Relaxed structures from a DFT study of these cases, among others:
- the reaction Al* + 3 F* + 2 SiBr4(g) → AlFBr2(g) + 2 SiFBr3(g) at the added Al atom (originally bonded to 5 F) on α-AlF3(01-12) with one added AlF3 unit
- the reaction Al* + 3 F* + 2 HBr(g) → AlFBr2(g) + 2 HF(g) at the added Al atom (originally bonded to 5 F) on α-AlF3(01-12) with one added AlF3 unit
- the reaction Al* + 3 F* → AlF3(g) at the added Al atom (originally bonded to 5 F) on α-AlF3(01-12) with one added AlF3 unit
- the reaction AlBr2* + F* → AlFBr2(g) at the added Al atom (originally bonded to 5 F) on α-AlF3(01-12) with one added AlF3 unit
- the reaction AlBr* + F* + HBr(g) → AlBr2* + HF(g) at the added Al atom (originally bonded to 5 F) on α-AlF3(01-12) with one added AlF3 unit
- the reaction AlBr* + F* + SiBr4(g) → AlBr2* + SiFBr3(g) at the added Al atom (originally bonded to 5 F) on α-AlF3(01-12) with one added AlF3 unit
- the etch reaction AlF3(s) + 2 HBr(g) → AlFBr2(g) + 2 HF(g) of bulk AlF3 (R-3c)
- the added Al atom (originally bonded to 5 F) carrying 1 Br (the surface has 1 F fewer) on α-AlF3(01-12) with one added AlF3 unit

They can include metastable forms and reference structures, such as a clean host or a free molecule. Learned potentials proposed many of the starting structures, and made any amorphous part.

A slab (49 Al, 2 Br and 145 F atoms), relaxed in r2SCAN+rVV10 with the first 56 atoms held:
196
Lattice="13.872 0 0 0.5614 13.8607 0 0 0 32.5" pbc="T T F"
F 6.68 0.451 6
F 13.616 0.451 6.001
F 3.353 3.916 6
F 10.285 3.914 6.001
F 6.958 7.379 6.001
F 13.898 7.383 6
F 3.633 10.847 6
F 10.57 10.849 6.001
F 1.965 0.369 7.363
F 8.901 0.369 7.363
F 3.991 1.794 7.396
F 10.927 1.794 7.397
F 5.574 3.834 7.363
F 12.509 3.834 7.362
F 0.663 5.26 7.395
F 7.6 5.259 7.396
F 2.246 7.3 7.363
F 9.181 7.299 7.362
F 4.272 8.725 7.396
F 11.207 8.725 7.395
F 5.854 10.765 7.363
F 12.791 10.765 7.363
F 0.944 12.19 7.396
F 7.88 12.19 7.396
Al 0.153 0.141 7.579
Al 7.089 0.141 7.579
Al 3.762 3.606 7.579
Al 10.697 3.606 7.58
Al 0.434 7.072 7.579
Al 7.37 7.071 7.579
Al 4.042 10.536 7.579
Al 10.978 10.537 7.579
Al 3.605 0.18 7.966
Al 10.541 0.18 7.967
Al 0.277 3.646 7.966
Al 7.214 3.645 7.967
Al 3.886 7.111 7.966
Al 10.822 7.111 7.965
Al 0.559 10.576 7.966
Al 7.494 10.576 7.966
F 6.93 1.913 8.076
F 13.866 1.913 8.076
F 2.002 3.298 8.083
F 8.938 3.297 8.086
F 3.603 5.378 8.076
F 10.539 5.378 8.075
F 5.611 6.763 8.085
F 12.546 6.763 8.082
F 7.211 8.843 8.075
F 14.147 8.843 8.077
F 2.283 10.227 8.084
F 9.219 10.228 8.083
F 3.883 12.308 8.076
F 10.819 12.308 8.077
F 5.891 13.693 8.084
F 12.827 13.693 8.084
F 11.079 3.336 9.421
F 0.808 6.811 9.424
F 7.743 6.811 9.422
F 4.415 10.274 9.429
F 11.359 10.265 9.425
F 1.075 13.739 9.42
F 8.011 13.746 9.438
F 4.125 3.362 9.454
F 3.323 0.619 9.607
F 10.268 0.605 9.618
F 6.884 4.048 9.609
F 13.841 4.075 9.614
F 3.574 7.529 9.618
F 10.501 7.529 9.615
F 7.187 10.963 9.622
F 14.122 11.004 9.618
F 9.063 4.059 10.839
F 12.411 0.618 10.933
F 0.663 2.025 10.883
F 7.615 2.004 10.941
F 2.125 4.077 10.923
F 4.272 5.488 10.929
F 11.203 5.472 10.891
F 5.731 7.547 10.893
F 12.661 7.528 10.869
F 7.883 8.922 10.927
F 0.946 8.954 10.884
F 2.412 11.01 10.898
F 9.351 10.969 10.886
F 4.572 12.411 10.874
F 11.532 12.399 10.886
F 5.467 0.587 10.983
Al 0.281 0.281 11.143
Al 10.806 3.731 11.139
Al 0.542 7.216 11.141
Al 7.477 7.192 11.144
Al 11.104 10.665 11.144
Al 7.237 0.243 11.182
Al 3.878 3.747 11.204
Al 4.165 10.679 11.151
Al 3.734 0.28 11.331
Al 7.349 3.743 11.325
Al 10.952 7.202 11.348
Al 10.698 0.268 11.361
Al 0.405 3.757 11.351
Al 4.012 7.222 11.359
Al 0.697 10.683 11.355
Al 7.635 10.651 11.367
F 2.545 13.788 11.534
F 3.477 2.034 11.61
F 10.419 2.033 11.619
F 5.611 3.405 11.627
F 12.519 3.422 11.606
F 7.074 5.503 11.562
F 14.018 5.521 11.611
F 2.254 6.9 11.617
F 9.199 6.867 11.608
F 3.755 8.99 11.614
F 10.712 8.963 11.621
F 5.875 10.336 11.623
F 12.819 10.34 11.62
F 7.385 12.395 11.6
F 14.306 12.444 11.624
F 9.532 13.752 11.562
F 7.077 0.581 12.909
F 0.114 0.747 12.913
F 3.604 4.174 12.947
F 10.471 4.185 12.887
F 7.173 7.55 12.921
F 14.076 7.692 12.876
F 10.79 11.133 12.882
F 3.875 11.168 12.902
F 7.824 3.662 13.041
F 11.091 0.008 13.085
F 0.752 3.497 13.069
F 11.338 6.916 13.071
F 4.401 6.993 13.073
F 1.093 10.406 13.076
F 8.017 10.358 13.089
F 4.461 13.821 13.073
F 4.214 2.102 14.268
F 5.746 4.23 14.323
F 11.19 2.15 14.45
F 12.614 4.127 14.41
F 0.899 5.644 14.428
F 9.294 7.495 14.373
F 2.353 7.627 14.373
F 4.534 9.11 14.426
F 11.478 9.059 14.392
F 12.946 11.031 14.415
F 8.274 12.458 14.441
F 1.277 12.558 14.368
F 9.11 0.672 14.455
Al 10.875 3.87 14.54
Al 0.619 7.377 14.527
Al 11.202 10.8 14.528
F 6.022 11.039 14.45
Al 0.405 0.42 14.588
Al 7.553 7.332 14.592
Al 4.28 10.848 14.556
Al 7.384 0.329 14.67
F 6.982 2.089 14.699
Al 3.988 3.881 14.676
Al 7.424 3.806 14.829
F 6.216 13.778 14.751
Al 3.965 0.405 14.855
Al 10.841 0.384 14.938
F 2.156 0.634 14.916
Al 0.513 3.889 14.901
F 7.813 5.587 14.88
Al 11.065 7.319 14.895
Al 4.1 7.365 14.901
Al 0.845 10.817 14.901
Al 7.799 10.773 14.937
F 2.279 3.552 15.049
F 12.646 0.055 15.09
F 0.193 2.079 15.11
F 9.211 3.531 15.144
F 10.737 5.51 15.146
F 3.774 5.599 15.077
F 12.864 7.043 15.114
F 5.903 7.064 15.126
F 9.597 10.432 15.129
F 2.645 10.53 15.113
F 11.075 12.444 15.143
F 0.508 9.022 15.154
F 7.476 8.973 15.165
F 4.168 12.494 15.251
F 4.487 3.46 16.347
F 10.645 0.799 16.535
F 4.37 1.037 16.499
F 6.905 3.576 16.539
F 0.203 4.275 16.489
F 10.722 7.747 16.465
F 3.788 7.794 16.479
F 7.486 11.153 16.524
F 0.561 11.297 16.468
Br 7.347 0.558 17.14
Al 5.613 2.319 17.169
Br 5.249 2.655 19.342

A molecule (1 Al, 2 Br and 1 F atoms), relaxed in r2SCAN+rVV10:
4
pbc="F F F"
Al 0.05 0.029 -0.112
F 0.707 0.397 -1.56
Br -1.163 -1.816 0.071
Br 0.406 1.39 1.6

A molecule (2 Al, 4 Br and 2 F atoms), relaxed in r2SCAN+rVV10:
8
pbc="F F F"
Al -0.835 0.611 0.912
F 0.724 0.912 0.052
Br -0.486 0.206 3.066
Br -2.439 1.933 0.133
Al 0.835 -0.611 -0.913
F -0.726 -0.91 -0.055
Br 0.491 -0.211 -3.069
Br 2.436 -1.931 -0.127
